Relaxed structures: Cmcm CaSO4(010) on I41/a ZrGeO4(001)

1 cell of CaSO4(010) on 2 of ZrGeO4(001), with [001] along [110]; the film is strained by −0.9% and −1.2% in the plane and +0.9% along its normal. The learned potential PET-MAD placed the film on the substrate, for up to three pairs of terminations. DFT then relaxed up to 6 Å on each side of the interface, with the rest of the substrate held and the rest of the film rigid, and the same atoms of each slab alone.

The interface (12 Ca, 14 Ge, 104 O, 12 S and 14 Zr atoms), relaxed in r2SCAN+rVV10:
156
Lattice="4.8685 4.8685 0 -4.8685 4.8685 0 0 0 50.4" pbc="T T F"
O 1.043 1.234 6.526
O -1.047 3.633 6.526
O 1.043 6.102 6.526
O -1.047 8.502 6.526
Ge 0 4.867 7.26
Ge 0 9.735 7.26
Zr 2.433 2.433 7.487
Zr 2.433 7.302 7.487
O -3.622 3.982 8.197
O 1.246 3.982 8.197
O -1.246 5.753 8.197
O 3.622 5.753 8.197
O 1.318 1.591 9.227
O -1.319 3.276 9.227
O 1.318 6.46 9.227
O -1.319 8.145 9.227
Zr -2.434 4.867 10.042
Zr 2.434 4.867 10.042
Ge 0 2.434 10.052
Ge 0 7.303 10.052
O -0.842 1.128 10.903
O 0.843 3.741 10.902
O -0.842 5.996 10.903
O 0.843 8.61 10.902
O -1.594 3.732 11.825
O 3.275 3.732 11.825
O -3.275 6.005 11.825
O 1.594 6.005 11.825
Zr 0 0 12.693
Ge -2.434 2.434 12.693
Ge 2.434 2.434 12.693
Zr 0 4.869 12.693
O -1.137 1.594 13.56
O 1.137 3.275 13.56
O -1.137 6.463 13.56
O 1.137 8.143 13.56
O -1.137 4.028 14.463
O 3.732 4.028 14.463
O -3.732 5.709 14.463
O 1.137 5.709 14.463
Zr 0 2.434 15.331
Ge -2.434 4.869 15.331
Ge 2.434 4.869 15.331
Zr 0 7.303 15.331
O -3.275 3.571 16.199
O 1.594 3.571 16.199
O -1.594 6.166 16.199
O 3.275 6.166 16.199
O 0.84 1.297 17.101
O -0.84 3.571 17.101
O 0.84 6.166 17.101
O -0.84 8.44 17.101
Ge 0 0 17.969
Zr -2.434 2.434 17.969
Zr 2.434 2.434 17.969
Ge 0 4.869 17.969
O -3.571 4.028 18.837
O 1.297 4.028 18.837
O -1.297 5.709 18.837
O 3.571 5.709 18.837
O 1.302 6.46 19.746
O -1.302 8.145 19.746
O 1.309 1.596 19.765
O -1.309 3.272 19.766
Ge 0 2.434 20.605
Zr -2.434 4.868 20.642
Zr 2.434 4.869 20.599
Ge 0 7.303 20.605
O -0.837 1.114 21.436
O 0.836 3.755 21.436
O -0.835 6 21.457
O 0.834 8.605 21.456
O 3.272 3.699 22.428
O 1.596 6.039 22.427
O -1.567 3.763 22.468
O -3.303 5.974 22.467
Zr 0.089 4.848 23.212
Zr 4.779 4.889 23.212
Ge -2.448 2.481 23.341
Ge -2.422 7.256 23.341
O -1.117 1.593 24.078
O 1.113 3.273 24.076
O -1.115 6.338 24.116
O 1.113 8.268 24.116
O 3.422 4.123 25.27
O 1.434 5.612 25.265
S 2.427 4.868 26.093
Ca -0.005 7.303 26.137
O -3.41 4.155 26.651
O -1.483 5.596 26.651
O 1.701 3.925 26.97
O 3.148 5.814 26.97
Ca -0.009 2.435 27.533
S -2.445 4.873 27.479
O -1.703 3.926 28.366
O -3.185 5.816 28.371
O 0.829 6.455 28.435
O -0.848 8.155 28.436
Ca 2.424 4.87 29.27
S -0.009 7.305 29.307
O -0.801 1.562 29.634
O 0.78 3.312 29.633
O -0.843 6.475 30.202
O 0.825 8.134 30.202
S -0.01 2.437 30.531
Ca -2.444 4.871 30.549
O 0.873 1.643 31.4
O -0.893 3.231 31.4
O 3.311 4.08 31.545
O 1.54 5.662 31.547
S 2.426 4.871 32.419
Ca -0.009 7.305 32.398
O -3.231 3.995 32.758
O -1.659 5.747 32.758
O 1.639 3.994 33.304
O 3.213 5.748 33.304
S -2.445 4.871 33.645
Ca -0.009 2.439 33.664
O -1.562 4.077 34.517
O -3.328 5.665 34.517
O 0.876 6.514 34.662
O -0.895 8.097 34.664
Ca 2.425 4.871 35.516
S -0.008 7.305 35.536
O -0.797 1.561 35.875
O 0.776 3.313 35.875
O -0.795 6.428 36.421
O 0.779 8.182 36.421
S -0.01 2.437 36.762
Ca -2.443 4.873 36.781
O 0.873 1.643 37.634
O -0.893 3.231 37.634
O 3.311 4.08 37.779
O 1.54 5.662 37.781
S 2.425 4.871 38.645
Ca -0.007 7.306 38.676
O -3.287 4.048 38.997
O -1.603 5.698 38.996
O 1.63 4 39.538
O 3.222 5.741 39.537
S -2.445 4.873 39.884
Ca -0.01 2.439 39.958
O -1.611 4.028 40.761
O -3.278 5.718 40.762
O 0.815 6.453 40.978
O -0.833 8.159 40.98
Ca 2.425 4.871 41.633
S -0.008 7.306 41.883
O -0.854 1.591 42.159
O 0.83 3.288 42.161
O -0.867 6.476 42.733
O 0.853 8.135 42.732
Ca -2.442 4.873 42.974
S -0.01 2.437 43.068
O 0.86 1.573 43.869
O -0.878 3.299 43.874

The strained slab of Cmcm CaSO4(010) alone (12 Ca, 48 O and 12 S atoms), relaxed in r2SCAN+rVV10:
72
Lattice="4.8685 4.8685 0 -4.8685 4.8685 0 0 0 32" pbc="T T F"
O 3.287 4.004 6.735
O 1.555 5.739 6.737
S 2.422 4.871 7.538
Ca -0.013 7.306 7.634
O -3.308 4.045 7.871
O -1.586 5.7 7.871
O 1.578 4.026 8.449
O 3.266 5.715 8.449
S -2.447 4.872 8.72
Ca -0.013 2.437 8.958
O -1.625 4.016 9.625
O -3.269 5.727 9.626
O 0.823 6.462 9.837
O -0.848 8.149 9.838
Ca 2.422 4.871 10.64
S -0.012 7.305 10.716
O -0.81 1.57 11.049
O 0.784 3.305 11.049
O -0.851 6.478 11.606
O 0.827 8.133 11.605
S -0.013 2.438 11.944
Ca -2.447 4.872 11.918
O 0.87 1.644 12.81
O -0.896 3.232 12.81
O 3.308 4.081 12.955
O 1.537 5.664 12.957
S 2.423 4.872 13.829
Ca -0.012 7.306 13.809
O -3.234 3.996 14.168
O -1.661 5.748 14.168
O 1.637 3.995 14.714
O 3.211 5.75 14.714
Ca -0.012 2.44 15.075
S -2.447 4.872 15.055
O -1.564 4.078 15.927
O -3.33 5.666 15.927
O 0.874 6.515 16.072
O -0.897 8.098 16.074
Ca 2.423 4.872 16.926
S -0.011 7.306 16.946
O -0.8 1.562 17.285
O 0.773 3.314 17.286
O -0.798 6.429 17.831
O 0.776 8.184 17.831
S -0.013 2.438 18.172
Ca -2.446 4.874 18.192
O 0.87 1.644 19.044
O -0.896 3.232 19.044
O 3.308 4.081 19.189
O 1.537 5.664 19.191
S 2.423 4.872 20.055
Ca -0.01 7.307 20.086
O -3.29 4.049 20.407
O -1.606 5.7 20.406
O 1.627 4.001 20.948
O 3.219 5.742 20.947
S -2.447 4.874 21.294
Ca -0.013 2.44 21.368
O -1.614 4.029 22.171
O -3.281 5.719 22.172
O 0.813 6.454 22.388
O -0.835 8.161 22.39
Ca 2.423 4.873 23.043
S -0.011 7.307 23.294
O -0.857 1.592 23.569
O 0.828 3.289 23.571
O -0.87 6.477 24.143
O 0.85 8.136 24.143
Ca -2.444 4.874 24.384
S -0.013 2.439 24.478
O 0.857 1.574 25.279
O -0.881 3.3 25.285
